Relaxed point defects in CuInS2 (I-42d)

Each is one defect in a periodic cell, named by the atoms that it adds and removes. Nearby atoms may have rearranged, and its site needn't be the most stable one. Unless it was free, the lattice is the bulk crystal's, which may come from another functional.

One S vacancy (Cu12In12S23, charge -2), loosely relaxed in r2SCAN:
47
Lattice="2.761 -8.283 -5.5651 2.761 8.283 -5.5651 8.283 -2.761 5.5651" pbc="T T T"
Cu 5.631 -2.7 -8.333
Cu 5.463 2.893 -8.067
S 4.178 -3.907 -7.052
S 6.997 -1.566 -6.909
S 4.161 1.478 -6.885
Cu 2.803 -2.821 -5.578
In 11.013 -0.027 -5.58
In 4.948 -6.017 -5.512
Cu 8.235 -2.93 -5.526
In 5.599 -0.112 -5.544
Cu 2.787 2.782 -5.538
S 6.93 -4.334 -4.263
S 12.657 -4.089 -4.212
S 3.998 -1.426 -4.16
S 9.501 -1.449 -4.165
S 7.084 1.38 -4.184
S 4.047 4.177 -4.202
In 5.606 -2.855 -2.863
In 4.939 -7.668 -2.787
Cu 8.285 -5.495 -2.814
In 11.075 -2.776 -2.768
Cu 2.852 0.046 -2.809
Cu 8.284 -0.026 -2.786
In 5.523 2.748 -2.762
S 9.665 -9.766 -1.468
S 1.466 -1.252 -1.451
S 9.689 -4.304 -1.383
S 6.881 -1.253 -1.397
S 4.188 1.247 -1.417
S 9.709 1.222 -1.42
S 6.952 4.314 -1.426
S 7.01 -6.718 -1.346
S 4.213 -4.242 -1.3
Cu 10.891 5.324 -0.319
Cu 5.618 -5.54 0.039
In 8.299 -2.754 -0.018
Cu 5.468 -0.014 0.009
In 8.331 2.787 -0.035
In 2.882 -2.643 0.105
S 6.782 1.413 1.328
S 9.914 -7.014 1.416
S 6.788 -4.108 1.439
S 9.83 -1.376 1.382
S 4.174 -1.159 1.512
In 8.364 -5.556 2.742
Cu 5.45 -2.652 2.693
In 8.327 0.098 2.765

One S vacancy (Cu12In12S23, charge -1, atomic moments summing to 0.7 μB), relaxed in r2SCAN:
47
Lattice="2.761 -8.283 -5.5651 2.761 8.283 -5.5651 8.283 -2.761 5.5651" pbc="T T T"
Cu 5.598 -2.785 -8.294
Cu 5.317 3.046 -8.063
S 6.97 -1.508 -6.984
S 4.211 -4.005 -6.947
S 4.162 1.494 -6.936
Cu 2.828 -2.773 -5.603
Cu 8.266 -2.804 -5.594
In 5.599 -0.059 -5.571
In 10.995 -0.004 -5.602
Cu 2.781 2.764 -5.559
In 5.22 -5.817 -5.287
S 7.04 -4.188 -4.225
S 12.607 -4.169 -4.157
S 4.016 -1.387 -4.173
S 9.498 -1.404 -4.183
S 7.062 1.39 -4.167
S 4.019 4.145 -4.196
In 5.194 -7.912 -3.016
Cu 8.292 -5.497 -2.796
In 5.595 -2.783 -2.832
In 11.048 -2.76 -2.797
Cu 2.843 0.039 -2.786
Cu 8.283 -0.009 -2.784
In 5.493 2.742 -2.747
S 9.674 -9.779 -1.428
S 6.937 -6.745 -1.413
S 4.2 -4.258 -1.351
S 9.696 -4.29 -1.386
S 1.442 -1.244 -1.425
S 6.901 -1.223 -1.378
S 9.694 1.222 -1.413
S 4.137 1.26 -1.356
S 6.938 4.292 -1.419
Cu 10.768 5.19 -0.31
Cu 5.576 -5.565 0.009
In 8.302 -2.754 -0.009
Cu 5.489 0.004 0.014
In 8.288 2.75 -0.02
In 2.838 -2.711 0.078
S 9.866 -6.932 1.355
S 6.764 -4.133 1.394
S 9.844 -1.386 1.389
S 6.769 1.383 1.386
S 4.255 -1.284 1.458
In 8.317 -5.535 2.749
Cu 5.504 -2.72 2.735
In 8.353 0.058 2.791

One Cu vacancy (Cu11In12S24, charge -1), relaxed in r2SCAN:
47
Lattice="2.761 -8.283 -5.5651 2.761 8.283 -5.5651 8.283 -2.761 5.5651" pbc="T T T"
Cu 5.515 -2.763 -8.351
S 4.147 -4.007 -6.957
S 6.922 -1.535 -6.958
S 4.132 1.527 -6.951
Cu 8.296 -2.761 -5.552
In 5.531 -0.005 -5.579
Cu 8.284 2.763 -5.556
In 5.484 -5.557 -5.53
S 3.973 -6.927 -4.177
S 7.053 -4.15 -4.184
S 12.603 -4.141 -4.168
S 3.995 -1.386 -4.188
S 9.517 -1.379 -4.163
S 7.054 1.379 -4.175
S 3.998 4.144 -4.18
In 5.509 -8.258 -2.808
Cu 2.791 -5.549 -2.788
Cu 8.277 -5.535 -2.781
In 5.518 -2.776 -2.788
In 11.071 -2.795 -2.809
Cu 2.757 -0.022 -2.778
Cu 8.28 -0.001 -2.78
In 5.524 2.77 -2.777
S 9.667 -9.821 -1.399
S 6.902 -6.762 -1.377
S 4.139 -4.293 -1.384
S 9.654 -4.289 -1.391
S 1.381 -1.228 -1.408
S 6.895 -1.233 -1.393
S 4.136 1.238 -1.399
S 9.658 1.239 -1.399
S 6.913 4.292 -1.393
In 8.309 -8.321 -0.025
Cu 11.041 -5.533 -0.003
In 8.283 -2.76 0.013
In 2.737 -2.727 -0.035
Cu 5.506 0.003 0.003
Cu 11.035 0.01 0.004
In 8.322 2.79 0.035
S 9.82 -6.921 1.385
S 6.756 -4.152 1.395
S 4.288 -1.386 1.385
S 9.816 -1.373 1.393
S 6.75 1.384 1.376
In 8.322 -5.516 2.792
Cu 5.534 -2.742 2.786
In 8.248 -0.016 2.8

One In vacancy (Cu12In11S24, charge -3), loosely relaxed in r2SCAN:
47
Lattice="2.761 -8.283 -5.5651 2.761 8.283 -5.5651 8.283 -2.761 5.5651" pbc="T T T"
Cu 5.514 0.007 -11.101
Cu 5.613 -2.747 -8.3
Cu 5.476 2.759 -8.3
In 8.146 -0.092 -8.236
S 4.137 -4.004 -6.966
S 6.81 -1.485 -6.862
S 4.237 1.507 -6.876
In 5.548 -5.52 -5.565
Cu 8.219 -2.734 -5.616
Cu 2.822 2.725 -5.6
In 5.53 5.486 -5.556
Cu 2.8 -2.705 -5.52
In 10.986 -0.008 -5.535
Cu 8.247 2.71 -5.525
S 4.031 -1.281 -4.279
S 7.035 1.276 -4.272
S 3.996 -6.88 -4.169
S 12.583 -4.16 -4.153
S 7.045 -4.132 -4.159
S 9.523 -1.441 -4.156
S 4.007 4.119 -4.161
In 5.421 -2.639 -2.908
In 5.621 2.63 -2.917
Cu 8.286 -5.524 -2.789
Cu 2.778 -0.083 -2.831
Cu 8.29 0.056 -2.834
In 11.047 2.744 -2.786
Cu 8.247 5.51 -2.787
In 11.176 -2.66 -2.672
S 9.639 -9.811 -1.389
S 6.897 -6.769 -1.419
S 4.18 -4.258 -1.413
S 9.678 -4.282 -1.418
S 1.371 -1.24 -1.38
S 6.917 -1.232 -1.42
S 4.129 1.237 -1.421
S 9.673 1.237 -1.37
S 6.858 4.266 -1.406
In 8.287 -2.763 -0.032
Cu 5.506 -0.015 -0.034
In 8.285 2.802 -0.012
S 9.811 -6.897 1.359
S 6.751 -4.143 1.381
S 4.262 -1.355 1.397
S 9.81 -1.38 1.386
S 6.748 1.37 1.365
In 8.285 -0.006 2.779

One In vacancy (Cu12In11S24, charge -2, atomic moments summing to 0.9 μB), relaxed in r2SCAN:
47
Lattice="2.761 -8.283 -5.5651 2.761 8.283 -5.5651 8.283 -2.761 5.5651" pbc="T T T"
Cu 5.518 0.007 -11.101
Cu 5.611 -2.753 -8.314
Cu 5.474 2.759 -8.314
In 8.163 -0.076 -8.244
S 4.13 -4.003 -6.963
S 6.833 -1.537 -6.882
S 4.243 1.531 -6.884
In 5.547 -5.517 -5.562
Cu 8.24 -2.747 -5.606
Cu 2.826 2.73 -5.604
In 5.533 5.495 -5.561
Cu 2.807 -2.692 -5.513
In 10.998 -0.006 -5.549
Cu 8.24 2.714 -5.524
S 4.037 -1.266 -4.29
S 7.029 1.279 -4.275
S 3.998 -6.883 -4.167
S 12.58 -4.157 -4.156
S 9.525 -1.426 -4.151
S 4.01 4.112 -4.154
S 7.039 -4.129 -4.15
In 5.414 -2.632 -2.9
In 5.62 2.615 -2.895
Cu 8.284 -5.525 -2.787
Cu 2.782 -0.078 -2.832
Cu 8.283 0.063 -2.837
Cu 8.248 5.509 -2.79
In 11.163 -2.668 -2.672
S 9.644 -9.819 -1.389
S 6.891 -6.763 -1.411
S 4.175 -4.262 -1.408
S 9.674 -4.279 -1.419
S 1.369 -1.242 -1.38
S 6.907 -1.225 -1.417
S 4.121 1.231 -1.415
S 9.675 1.226 -1.374
S 6.864 4.27 -1.405
In 8.276 -2.762 -0.034
Cu 5.5 -0.014 -0.025
In 8.278 2.79 -0.003
S 9.819 -6.9 1.355
S 6.748 -4.144 1.385
S 4.26 -1.359 1.402
S 9.809 -1.379 1.381
S 6.741 1.368 1.37
In 8.292 -5.536 2.771
In 8.279 -0.009 2.781

One interstitial S atom (Cu12In12S25, charge -2), loosely relaxed in r2SCAN:
49
Lattice="2.761 -8.283 -5.5651 2.761 8.283 -5.5651 8.283 -2.761 5.5651" pbc="T T T"
Cu 5.511 -0.058 -11.038
Cu 5.545 -2.837 -8.376
S 4.145 1.527 -7.109
S 4.101 -4.014 -7.004
S 6.909 -1.565 -6.991
In 5.483 0.011 -5.659
Cu 8.332 -2.804 -5.611
Cu 8.124 2.784 -5.646
In 5.465 -5.467 -5.55
In 5.736 5.394 -5.337
S 3.979 -1.367 -4.259
S 6.976 1.405 -4.265
S 3.958 -6.86 -4.151
S 12.544 -4.251 -4.187
S 7.004 -4.062 -4.185
S 9.482 -1.366 -4.213
S 4.063 4.042 -4.144
S 9.311 -6.793 -3.951
Cu 2.681 -5.403 -2.904
In 11.01 -2.811 -2.887
Cu 8.355 0.183 -2.89
In 5.506 -8.261 -2.804
In 5.496 -2.66 -2.801
Cu 8.127 -5.378 -2.673
In 5.554 2.71 -2.691
Cu 8.331 5.416 -2.667
Cu 3.026 -0.276 -2.457
S 9.88 1.611 -1.911
S 4.092 -4.248 -1.519
S 6.837 -1.013 -1.537
S 6.815 -6.731 -1.357
S 9.562 -4.131 -1.386
S 9.624 -9.829 -1.25
S 4.15 1.249 -1.274
S 6.992 4.142 -1.287
S 1.569 -1.362 -0.967
Cu 11.261 0.361 -0.454
Cu 11.01 -5.442 -0.143
In 8.267 -8.191 0.046
In 8.239 -2.427 -0.039
In 8.385 2.359 0.04
Cu 5.57 0.066 0.125
S 9.304 0.013 0.558
S 6.503 -3.98 1.098
S 9.807 -6.735 1.311
S 4.395 -1.353 1.54
S 9.335 -2.565 2.137
In 8.427 -4.904 2.531
In 8.228 -0.122 2.75

One interstitial S atom (Cu12In12S25, charge -1, atomic moments summing to 0.8 μB), loosely relaxed in r2SCAN:
49
Lattice="2.761 -8.283 -5.5651 2.761 8.283 -5.5651 8.283 -2.761 5.5651" pbc="T T T"
Cu 5.499 -0.047 -11.048
Cu 5.544 -2.811 -8.363
S 4.158 1.525 -7.102
S 4.113 -4.007 -7.002
S 6.911 -1.557 -6.978
In 5.467 -5.478 -5.552
Cu 8.332 -2.8 -5.606
In 5.499 0.014 -5.643
Cu 8.145 2.804 -5.634
In 5.727 5.41 -5.372
S 3.978 -1.37 -4.26
S 6.994 1.408 -4.258
S 3.957 -6.869 -4.158
S 12.546 -4.251 -4.193
S 7.011 -4.076 -4.198
S 9.478 -1.366 -4.204
S 4.059 4.081 -4.148
S 9.329 -6.802 -3.985
Cu 2.688 -5.413 -2.896
In 11.015 -2.804 -2.89
Cu 8.323 0.146 -2.872
In 5.503 -8.263 -2.791
In 5.505 -2.681 -2.826
Cu 8.145 -5.391 -2.69
In 5.558 2.724 -2.715
Cu 8.337 5.44 -2.663
Cu 3.013 -0.274 -2.47
S 9.84 1.57 -1.863
S 4.1 -4.25 -1.512
S 6.816 -1.049 -1.521
S 6.821 -6.717 -1.365
S 9.588 -4.155 -1.389
S 4.157 1.258 -1.295
S 6.98 4.162 -1.306
S 9.614 -9.804 -1.246
S 1.534 -1.341 -1.018
Cu 11.26 0.373 -0.448
Cu 11.011 -5.471 -0.127
In 8.25 -2.478 -0.067
In 8.354 2.403 0.03
In 8.248 -8.181 0.058
Cu 5.543 0.059 0.113
S 9.339 -0.084 0.533
S 6.542 -4 1.145
S 9.796 -6.733 1.343
S 4.377 -1.358 1.523
S 9.362 -2.474 2.16
In 8.418 -4.93 2.556
In 8.227 -0.085 2.778

One interstitial Cu atom (Cu13In12S24, charge +1), relaxed in r2SCAN:
49
Lattice="2.761 -8.283 -5.5651 2.761 8.283 -5.5651 8.283 -2.761 5.5651" pbc="T T T"
Cu 5.539 -2.745 -8.352
Cu 5.516 2.75 -8.339
S 4.204 -4.001 -6.954
S 6.886 -1.505 -6.96
S 4.12 1.569 -6.933
In 5.561 -5.56 -5.556
Cu 2.799 -2.809 -5.569
Cu 8.254 -2.721 -5.561
In 5.514 0.024 -5.567
Cu 8.272 2.724 -5.581
Cu 2.774 -8.262 -5.545
In 11.017 0 -5.54
S 3.996 -6.892 -4.167
S 7.081 -4.149 -4.191
S 3.963 -1.378 -4.202
S 9.489 -1.379 -4.156
S 7.056 1.377 -4.167
S 3.963 4.155 -4.188
S 12.606 -4.089 -4.136
In 5.458 -2.826 -2.855
In 5.528 -8.293 -2.798
Cu 8.255 -5.5 -2.763
In 11.048 -2.72 -2.762
Cu 8.278 0.009 -2.756
In 5.514 2.779 -2.81
Cu 2.816 -0.043 -2.737
S 9.637 -9.834 -1.36
S 6.913 -6.761 -1.408
S 9.719 -4.357 -1.423
S 4.128 -4.31 -1.386
S 6.918 -1.334 -1.433
S 1.381 -1.209 -1.382
S 4.181 1.22 -1.403
S 9.636 1.327 -1.405
S 6.855 4.36 -1.423
In 8.265 -2.944 -0.026
In 2.768 -2.753 0.005
Cu 5.589 -0.029 -0.033
Cu 10.973 0.032 -0.001
In 8.292 2.957 -0.009
Cu 8.288 -0.018 0.092
S 6.821 1.386 1.349
S 9.838 -6.918 1.377
S 6.704 -4.186 1.407
S 4.322 -1.366 1.369
S 9.765 -1.417 1.37
In 8.347 -5.493 2.742
Cu 5.523 -2.746 2.77
In 8.286 -0.012 2.916

One interstitial In atom (Cu12In13S24, charge +3), loosely relaxed in r2SCAN:
49
Lattice="2.761 -8.283 -5.5651 2.761 8.283 -5.5651 8.283 -2.761 5.5651" pbc="T T T"
Cu 5.556 -0.021 -11.086
Cu 5.586 -2.685 -8.237
S 4.181 1.513 -7.032
S 4.097 -4.096 -6.93
S 6.893 -1.457 -6.925
In 5.6 -5.579 -5.507
Cu 2.779 -2.76 -5.532
Cu 8.196 -2.715 -5.506
In 5.497 0.025 -5.521
In 10.929 0.052 -5.456
S 4.071 4.198 -4.258
S 3.977 -6.897 -4.173
S 7.119 -4.191 -4.154
S 12.515 -4.173 -4.237
S 4.005 -1.4 -4.16
S 7.107 1.4 -4.219
S 9.45 -1.405 -4.126
In 5.484 2.665 -2.871
In 5.538 -8.253 -2.788
Cu 8.412 -5.575 -2.816
Cu 2.805 -5.484 -2.793
In 5.577 -2.781 -2.798
In 10.987 -2.767 -2.752
Cu 8.236 -0.004 -2.786
Cu 2.833 -0.017 -2.746
S 6.632 4.465 -1.581
S 6.955 -6.736 -1.433
S 4.18 -4.294 -1.405
S 9.692 -4.327 -1.362
S 1.387 -1.189 -1.389
S 6.92 -1.231 -1.379
S 4.206 1.207 -1.368
S 9.567 1.327 -1.425
S 9.417 -10.023 -1.179
In 8.054 3.084 -0.315
Cu 11.096 -0.076 -0.152
In 2.902 -2.654 -0.084
Cu 5.582 -5.507 -0.046
In 8.263 -2.796 -0.029
Cu 5.66 0.075 0.038
S 9.838 -6.917 1.386
S 6.754 -4.152 1.4
S 4.357 -1.285 1.37
S 6.975 1.358 1.413
In 9.684 1.36 1.394
S 9.808 -1.398 1.478
In 8.359 -5.483 2.748
Cu 5.471 -2.777 2.69
In 8.097 -0.365 3.128

One interstitial In atom (Cu12In13S24, charge +1), loosely relaxed in r2SCAN:
49
Lattice="2.761 -8.283 -5.5651 2.761 8.283 -5.5651 8.283 -2.761 5.5651" pbc="T T T"
In 8.285 -0.012 -8.332
Cu 5.051 -2.263 -7.819
S 4.149 1.592 -6.998
S 6.9 -1.48 -6.867
S 4.045 -4.014 -6.783
Cu 8.29 -2.793 -5.601
Cu 2.804 -8.207 -5.542
In 5.561 -5.535 -5.527
In 5.468 0.077 -5.529
S 7.104 -4.143 -4.203
S 9.495 -1.395 -4.233
S 3.958 -1.341 -4.174
S 7.109 1.334 -4.207
S 4.017 -6.887 -4.145
S 12.574 -3.962 -4.123
In 2.223 4.107 -4.131
S 4.662 4.188 -4.135
In 5.542 -2.757 -2.901
Cu 8.226 -0.124 -2.854
Cu 8.245 -5.555 -2.793
Cu 2.784 -5.472 -2.814
Cu 2.695 -0.036 -2.792
In 10.958 -2.684 -2.744
Cu 8.311 5.528 -2.742
In 5.764 2.622 -2.612
S 9.527 1.235 -1.551
S 4.219 -4.293 -1.479
S 4.082 1.226 -1.451
S 9.68 -9.811 -1.37
S 6.906 -6.759 -1.384
S 9.631 -4.323 -1.435
S 6.851 -1.255 -1.422
S 1.359 -1.225 -1.352
S 6.996 4.301 -1.313
Cu 10.521 -0.508 -0.482
In 3.026 -2.603 -0.151
In 8.12 -2.907 -0.079
Cu 5.462 0.006 -0.071
In 8.295 -8.267 0.009
Cu 5.51 -5.541 -0.033
Cu 10.968 -5.433 0.058
In 8.278 2.75 0.12
S 9.67 -1.58 1.335
S 9.81 -6.88 1.404
S 6.672 -4.195 1.423
S 4.384 -1.324 1.442
S 6.625 1.365 1.352
In 8.189 0.01 2.736
In 8.286 -5.516 2.784

One interstitial In atom (Cu12In13S24, charge +2, atomic moments summing to 0.8 μB), relaxed in r2SCAN:
49
Lattice="2.761 -8.283 -5.5651 2.761 8.283 -5.5651 8.283 -2.761 5.5651" pbc="T T T"
In 8.285 -0.02 -8.341
Cu 5.249 -2.388 -7.92
S 4.136 1.572 -6.983
S 4.07 -4.06 -6.916
S 6.906 -1.419 -6.797
In 11.025 0.008 -5.561
Cu 2.795 -8.253 -5.537
In 5.537 -5.566 -5.54
Cu 8.28 -2.755 -5.53
In 5.456 0.088 -5.475
S 3.995 -6.909 -4.151
S 7.069 -4.165 -4.207
S 3.944 -1.392 -4.196
S 9.514 -1.391 -4.18
S 7.09 1.396 -4.171
In 2.246 4.039 -4.224
S 12.603 -4.069 -4.146
S 4.583 4.588 -3.794
In 5.517 -2.785 -2.877
Cu 8.244 -5.558 -2.807
Cu 2.774 -5.499 -2.809
In 10.999 -2.745 -2.756
Cu 8.246 -0.071 -2.835
Cu 2.735 -0.044 -2.793
In 5.696 2.691 -2.632
S 4.102 1.223 -1.453
S 9.549 1.285 -1.517
S 6.9 -6.759 -1.395
S 4.179 -4.319 -1.444
S 9.64 -4.342 -1.441
S 6.859 -1.257 -1.442
S 1.362 -1.225 -1.377
S 9.631 -9.871 -1.338
S 6.953 4.361 -1.321
Cu 10.507 -0.508 -0.49
In 8.142 -2.894 -0.105
In 2.994 -2.617 -0.146
Cu 5.514 0.026 -0.086
Cu 5.52 -5.538 -0.03
Cu 10.996 -5.504 -0.001
In 8.212 2.813 0.064
S 9.827 -6.916 1.375
S 6.691 -4.182 1.401
S 9.686 -1.547 1.375
S 4.391 -1.296 1.403
S 6.676 1.365 1.355
In 8.324 -5.502 2.726
Cu 5.523 -2.757 2.774
In 8.111 -0.071 2.78

S in place of one Cu atom (Cu11In12S25, charge +1), loosely relaxed in r2SCAN:
48
Lattice="2.761 -8.283 -5.5651 2.761 8.283 -5.5651 8.283 -2.761 5.5651" pbc="T T T"
S 5.966 -0.421 -10.577
Cu 5.453 2.826 -8.311
Cu 5.523 -2.92 -8.206
In 8.378 -0.109 -8.249
S 4.052 -4.046 -6.919
S 6.896 -1.577 -6.924
S 4.127 1.574 -6.923
In 5.512 -5.529 -5.619
In 5.542 0.021 -5.578
Cu 8.258 2.758 -5.581
Cu 8.262 -2.8 -5.519
S 7.012 -4.187 -4.174
S 3.997 -1.381 -4.247
S 9.489 -1.365 -4.204
S 7.058 1.396 -4.178
S 3.978 4.165 -4.18
S 3.993 -6.896 -3.984
S 12.54 -4.25 -3.914
Cu 2.834 0.084 -2.944
Cu 8.27 -5.527 -2.78
In 5.497 -2.745 -2.807
Cu 8.302 0.026 -2.798
In 5.532 2.789 -2.8
In 10.953 -2.65 -2.707
S 1.564 -1.298 -1.65
S 9.576 -9.776 -1.499
S 6.896 -6.732 -1.385
S 4.144 -4.305 -1.417
S 9.632 -4.284 -1.4
S 6.896 -1.206 -1.441
S 4.134 1.24 -1.429
S 9.668 1.28 -1.417
S 6.897 4.347 -1.413
In 8.295 -8.294 -0.055
In 8.272 2.806 -0.056
Cu 10.99 -5.505 -0.002
In 2.749 -2.763 -0.031
In 8.243 -2.738 -0.016
Cu 5.557 0.054 -0.04
Cu 11.026 0.067 -0.011
S 6.692 -4.121 1.345
S 4.29 -1.333 1.293
S 9.795 -1.33 1.33
S 6.744 1.445 1.347
S 9.796 -6.911 1.356
In 8.238 -5.507 2.683
Cu 5.46 -2.708 2.703
In 8.212 -0.012 2.732

S in place of one In atom (Cu12In11S25, charge +1), loosely relaxed in r2SCAN:
48
Lattice="2.761 -8.283 -5.5651 2.761 8.283 -5.5651 8.283 -2.761 5.5651" pbc="T T T"
Cu 5.456 2.753 -8.357
Cu 5.516 -2.761 -8.33
In 8.221 0.009 -8.259
S 4.148 -4.04 -6.959
S 4.077 1.679 -6.983
S 6.8 -1.648 -6.802
In 5.527 -5.582 -5.569
S 5.459 -0.37 -5.624
In 11.048 -0.024 -5.555
Cu 8.3 -2.802 -5.494
Cu 8.238 2.784 -5.537
S 4.072 -1.422 -4.336
S 3.963 -6.925 -4.156
S 7.058 -4.204 -4.159
S 12.589 -4.124 -4.165
S 3.993 4.17 -4.16
S 9.497 -1.361 -4.149
S 7.16 1.441 -4.131
Cu 2.841 -0.038 -2.89
Cu 8.294 -5.556 -2.755
In 5.6 -2.775 -2.76
Cu 8.268 0.086 -2.764
In 5.558 2.732 -2.825
In 11.092 -2.689 -2.75
S 1.447 -1.226 -1.464
S 9.68 -9.838 -1.377
S 6.9 -6.758 -1.364
S 4.139 -4.259 -1.421
S 9.67 -4.279 -1.421
S 6.903 -1.201 -1.367
S 4.153 1.208 -1.425
S 9.645 1.294 -1.375
S 6.874 4.327 -1.399
Cu 11.028 -5.542 -0.052
In 8.302 -2.76 -0.01
In 2.77 -2.742 0.012
Cu 0.052 -0.041 -0.016
Cu 5.484 -0.012 0.027
Cu 11.029 0.081 -0.03
In 8.241 2.812 0.026
S 9.815 -6.867 1.372
S 6.737 -4.104 1.381
S 9.843 -1.373 1.363
S 6.744 1.368 1.398
S 4.254 -1.352 1.456
In 8.262 -5.498 2.768
Cu 5.527 -2.744 2.796
In 8.278 -0.033 2.768

Cu in place of one S atom (Cu13In12S23, charge +1), relaxed in r2SCAN:
48
Lattice="2.761 -8.283 -5.5651 2.761 8.283 -5.5651 8.283 -2.761 5.5651" pbc="T T T"
Cu 5.59 -2.797 -8.291
Cu 5.314 3.024 -8.136
S 6.971 -1.502 -6.98
S 4.187 1.485 -6.973
S 4.21 -4.023 -6.923
Cu 2.815 -2.757 -5.615
Cu 8.278 -2.796 -5.555
In 10.975 -0.02 -5.601
Cu 8.317 2.723 -5.554
Cu 2.806 2.762 -5.586
In 5.583 -0.038 -5.536
In 5.408 -5.675 -5.41
Cu 3.473 -6.92 -4.182
S 7.027 -4.167 -4.197
S 3.997 -1.385 -4.182
S 9.491 -1.399 -4.171
S 7.064 1.393 -4.153
S 4.008 4.132 -4.177
S 12.642 -4.149 -4.136
In 5.411 -8.128 -2.913
Cu 8.292 -5.496 -2.794
In 11.026 -2.774 -2.789
In 5.552 -2.748 -2.795
Cu 2.832 0.041 -2.789
Cu 8.285 -0.001 -2.779
In 5.508 2.752 -2.738
S 9.695 -9.763 -1.422
S 6.904 -6.741 -1.431
S 4.177 -4.276 -1.36
S 9.676 -4.299 -1.391
S 1.448 -1.246 -1.436
S 6.907 -1.215 -1.382
S 9.703 1.217 -1.42
S 6.935 4.297 -1.393
S 4.137 1.233 -1.333
Cu 10.822 5.257 -0.266
In 8.305 -2.741 -0.008
Cu 5.538 0.01 0.032
In 8.319 2.752 -0.026
In 2.801 -2.74 0.061
S 9.855 -6.93 1.309
S 6.759 -4.131 1.384
S 9.871 -1.379 1.368
S 4.302 -1.325 1.43
S 6.784 1.412 1.393
In 8.308 -5.532 2.743
In 8.363 0.05 2.74
Cu 5.532 -2.75 2.76

Cu in place of one S atom (Cu13In12S23, charge -1), loosely relaxed in r2SCAN:
48
Lattice="2.761 -8.283 -5.5651 2.761 8.283 -5.5651 8.283 -2.761 5.5651" pbc="T T T"
Cu 5.679 -2.659 -8.261
In 7.985 0.204 -8.211
Cu 5.411 2.868 -8.106
S 4.167 -3.902 -7.069
S 4.175 1.493 -6.806
S 7.01 -1.655 -6.701
Cu 2.795 -2.827 -5.578
In 11.013 -0.107 -5.559
In 4.941 -5.868 -5.485
In 5.585 -0.098 -5.462
Cu 8.326 2.702 -5.523
Cu 2.78 2.795 -5.499
Cu 8.264 -3.017 -5.373
S 6.87 -4.401 -4.191
Cu 3.316 -7.335 -4.087
S 12.902 -3.835 -4.09
S 9.514 -1.484 -4.103
S 3.971 -1.445 -4.135
S 7.058 1.389 -4.106
S 4.021 4.185 -4.14
Cu 8.14 5.534 -2.904
Cu 8.286 -5.551 -2.79
In 5.567 -2.86 -2.817
Cu 2.833 0.032 -2.791
Cu 8.291 -0.036 -2.755
In 11.097 -2.76 -2.679
In 5.493 2.756 -2.679
S 9.576 -9.747 -1.601
S 1.437 -1.308 -1.492
S 9.669 -4.319 -1.379
S 6.868 -1.258 -1.382
S 9.703 1.21 -1.387
S 4.086 1.269 -1.356
S 6.935 4.318 -1.367
S 6.984 -6.773 -1.32
S 4.17 -4.289 -1.302
In 8.282 -2.764 0.006
Cu 5.499 0.057 -0.009
In 8.476 2.913 0.028
In 2.824 -2.696 0.087
S 6.813 1.48 1.295
S 9.887 -7.036 1.373
S 6.757 -4.156 1.416
S 9.827 -1.389 1.393
S 4.22 -1.212 1.443
In 8.321 -5.613 2.714
In 8.314 0.118 2.713
Cu 8.074 -2.926 5.042

Cu in place of one S atom (Cu13In12S23, charge -3), loosely relaxed in r2SCAN:
48
Lattice="2.761 -8.283 -5.5651 2.761 8.283 -5.5651 8.283 -2.761 5.5651" pbc="T T T"
Cu 5.689 -2.583 -8.436
In 7.761 0.455 -8.39
Cu 5.62 2.586 -7.872
S 4.272 -3.862 -7.207
S 6.999 -1.551 -6.874
S 4.089 1.437 -6.716
In 5.362 -5.81 -5.776
Cu 2.936 -2.905 -5.604
Cu 8.295 -2.842 -5.472
In 5.611 -0.113 -5.471
Cu 2.736 2.806 -5.44
Cu 3.472 -6.688 -4.463
S 2.349 -4.75 -4.296
S 7 -4.276 -4.238
S 12.662 -4.005 -4.236
S 7.159 1.367 -4.183
S 4.078 4.203 -4.204
S 4.02 -1.471 -4.146
S 9.56 -1.436 -4.101
In 10.926 2.429 -3.205
In 5.57 -2.898 -2.806
Cu 2.769 -0.049 -2.792
In 5.623 2.8 -2.842
Cu 8.271 -5.521 -2.739
In 11.08 -2.788 -2.702
Cu 8.312 -0.04 -2.725
S 1.283 -1.387 -1.624
S 4.313 1.171 -1.588
S 9.498 -9.646 -1.382
S 6.883 -6.742 -1.394
S 6.885 -1.288 -1.389
S 6.93 4.326 -1.378
S 9.696 -4.355 -1.301
S 9.635 1.206 -1.282
S 4.167 -4.22 -1.238
Cu 5.639 -5.456 0.045
In 2.752 -2.559 -0.014
Cu 5.496 0.004 0.02
In 8.32 2.787 0.03
In 8.258 -2.782 0.055
In 8.301 -7.946 0.324
S 4.084 -1.122 1.448
S 6.751 1.404 1.382
S 6.607 -3.927 1.456
S 9.786 -1.382 1.451
Cu 5.34 -2.51 2.774
In 8.269 0.057 2.855
Cu 8.051 -2.95 5.085

Cu in place of one S atom (Cu13In12S23, charge -2, atomic moments summing to 0.7 μB), loosely relaxed in r2SCAN:
48
Lattice="2.761 -8.283 -5.5651 2.761 8.283 -5.5651 8.283 -2.761 5.5651" pbc="T T T"
Cu 5.68 -2.603 -8.437
Cu 5.362 2.848 -7.918
S 4.287 -3.887 -7.192
S 6.986 -1.532 -6.9
S 4.079 1.455 -6.769
In 5.432 -5.608 -5.619
Cu 2.948 -2.848 -5.633
Cu 8.322 -2.786 -5.511
In 5.6 -0.082 -5.499
S 2.389 -4.793 -4.469
Cu 3.55 -6.684 -4.345
S 7.064 -4.177 -4.187
S 12.618 -4.046 -4.215
S 7.112 1.362 -4.156
S 4.051 4.179 -4.203
S 4.006 -1.431 -4.145
S 9.553 -1.407 -4.119
In 5.166 -8.005 -2.946
In 5.554 -2.831 -2.775
Cu 2.753 -0.023 -2.773
In 5.567 2.776 -2.804
Cu 8.253 -5.529 -2.716
In 11.048 -2.789 -2.721
Cu 8.305 -0.038 -2.731
S 1.294 -1.343 -1.555
S 4.209 1.214 -1.488
S 9.532 -9.689 -1.406
S 6.863 -6.776 -1.394
S 6.886 -1.26 -1.367
S 6.92 4.308 -1.383
S 4.166 -4.251 -1.27
S 9.688 -4.347 -1.305
S 9.625 1.215 -1.315
Cu 10.795 5.325 -0.389
In 2.75 -2.617 -0.006
Cu 5.496 0.013 0.01
In 8.297 2.763 0.015
Cu 5.604 -5.515 0.054
In 8.25 -2.785 0.058
Cu 10.994 0.046 0.094
In 8.306 -8.01 0.259
S 6.656 -4.024 1.436
S 9.787 -1.385 1.431
S 4.18 -1.239 1.425
S 6.731 1.407 1.403
In 8.266 -5.861 2.405
Cu 5.427 -2.626 2.772
In 8.274 0.046 2.828
